Relaxed structures from a DFT study of the gas-phase insertion TiBr4 + SiH2 → Ti(SiH2Br)Br3

They can include metastable forms and fragments. Learned potentials proposed many of the starting structures.

A free molecule (4 Br, 2 H, 1 Si and 1 Ti atoms, singlet), relaxed in ωB97X-D3(BJ):
8
pbc="F F F"
Ti 0.237 -1.372 -0.053
Br 1.325 -1.471 1.981
Br 1.526 -1.25 -1.967
Br -1.989 -1.94 -0.275
Si -0.103 1.098 -0.087
H -0.817 1.525 -1.312
H 1.184 1.82 0.045
Br -1.364 1.589 1.668

An intermediate (4 Br, 2 H, 1 Si and 1 Ti atoms, singlet), relaxed in ωB97X-D3(BJ):
8
pbc="F F F"
Ti 0.052 -0.614 -0.018
Br -0.586 0.975 1.964
Br 1.812 -1.552 1.164
Br -1.905 -1.84 0.197
Br 0.654 -0.922 -2.247
Si -0.132 2.035 -0.094
H -0.975 0.88 -0.751
H 1.08 1.038 -0.215
